Relaxed crystal structures

Sr5Sn2Ge (I4/mmm), relaxed in r2SCAN:
{"group": "I4/mmm", "cell": {"a": 4.889, "c": 26.315}, "sites": [["Sr", "2a", 0, 0, 0], ["Sr", "4d", 0, 0.5, 0.25], ["Sr", "4e", 0, 0, 0.3828], ["Sn", "4e", 0, 0, 0.1625], ["Ge", "2b", 0, 0, 0.5]]}

Sr5Sn2Ge (I4/mcm), relaxed in r2SCAN:
{"group": "I4/mcm", "cell": {"a": 8.464, "c": 16.302}, "sites": [["Sr", "4c", 0, 0, 0], ["Sr", "16l", 0.1782, 0.6782, 0.1449], ["Ge", "4a", 0, 0, 0.25], ["Sn", "8h", 0.3798, 0.8798, 0]]}

Sr5Sn2Ge (P4/mbm), relaxed in r2SCAN:
{"group": "P4/mbm", "cell": {"a": 8.449, "c": 16.26}, "sites": [["Sr", "2a", 0, 0, 0], ["Sr", "2b", 0, 0, 0.5], ["Sr", "8k", 0.1785, 0.6785, 0.1315], ["Sr", "8k", 0.6784, 0.1784, 0.3556], ["Sn", "4e", 0, 0, 0.2436], ["Ge", "4g", 0.3877, 0.8877, 0], ["Sn", "4h", 0.8794, 0.3794, 0.5]]}

Sr5Sn2Ge (Ima2), relaxed in r2SCAN:
{"group": "Ima2", "cell": {"a": 16.276, "b": 8.449, "c": 8.446}, "sites": [["Sr", "4b", 0.25, 0.9934, 0.004], ["Sr", "8c", 0.3869, 0.6828, 0.1807], ["Sr", "8c", 0.3889, 0.3247, 0.8221], ["Sn", "4a", 0, 0, 0.0015], ["Ge", "4b", 0.25, 0.88, 0.3815], ["Sn", "4b", 0.25, 0.1134, 0.6148]]}

Sr5Sn2Ge (I4/mcm), relaxed in r2SCAN:
{"group": "I4/mcm", "cell": {"a": 13.062, "c": 6.626}, "sites": [["Sr", "4b", 0, 0.5, 0.25], ["Sr", "16k", 0.0819, 0.2039, 0], ["Ge", "4a", 0, 0, 0.25], ["Sn", "8h", 0.1568, 0.6568, 0]]}

Sr5Sn2Ge (I4/m), relaxed in r2SCAN:
{"group": "I4/m", "cell": {"a": 13.025, "c": 6.706}, "sites": [["Sr", "4d", 0, 0.5, 0.25], ["Sr", "8h", 0.084, 0.2087, 0], ["Sr", "8h", 0.4213, 0.6963, 0], ["Ge", "4e", 0, 0, 0.2066], ["Sn", "8h", 0.1591, 0.6543, 0]]}

Sr5Sn2Ge (P21/c), relaxed in r2SCAN:
{"group": "P2_1/c", "cell": {"a": 28.694, "b": 9.583, "c": 8.743, "beta": 87.95}, "sites": [["Ge", "4e", 0.0161, -0.0127, 0.1248], ["Ge", "4e", 0.0488, -0.0049, 0.6762], ["Sr", "4e", 0.059, 0.2067, 0.3756], ["Sr", "4e", 0.0512, 0.7867, 0.3826], ["Sr", "4e", 0.1772, 0.6776, 0.5595], ["Sr", "4e", 0.1568, 0.0816, 0.6702], ["Sn", "4e", 0.1705, 0.0915, 0.2909], ["Sr", "4e", 0.2572, 0.3155, 0.5035], ["Sr", "4e", 0.2646, 0.922, 0.3718], ["Sn", "4e", 0.2576, 0.9061, 0.7596], ["Sr", "4e", 0.3585, 0.6774, 0.5323], ["Sr", "4e", 0.3555, 0.079, 0.6666], ["Sn", "4e", 0.3589, 0.0981, 0.2759], ["Sr", "4e", 0.4515, 0.319, 0.486], ["Sr", "4e", 0.4531, 0.9213, 0.3534], ["Sn", "4e", 0.4511, 0.9032, 0.7433]]}

Sr5Sn2Ge (Fmmm), relaxed in r2SCAN:
{"group": "Fmmm", "cell": {"a": 11.962, "b": 11.995, "c": 16.189}, "sites": [["Sr", "8e", 0.25, 0.25, 0], ["Sr", "16m", 0, 0.1722, 0.1382], ["Sr", "16n", 0.3146, 0, 0.1372], ["Sn", "8f", 0.25, 0.25, 0.25], ["Ge", "8g", 0.1119, 0, 0], ["Sn", "8h", 0, 0.3797, 0]]}

Sr5Sn2Ge (Pbcm), relaxed in r2SCAN:
{"group": "Pbcm", "cell": {"a": 8.451, "b": 8.448, "c": 16.261}, "sites": [["Sr", "4d", 0.7437, 0.7527, 0.25], ["Sr", "8e", 0.4332, 0.9298, 0.3864], ["Sr", "8e", 0.0755, 0.5711, 0.3892], ["Sn", "4c", 0.2517, 0.25, 0], ["Ge", "4d", 0.6306, 0.1306, 0.25], ["Sn", "4d", 0.8641, 0.3638, 0.25]]}
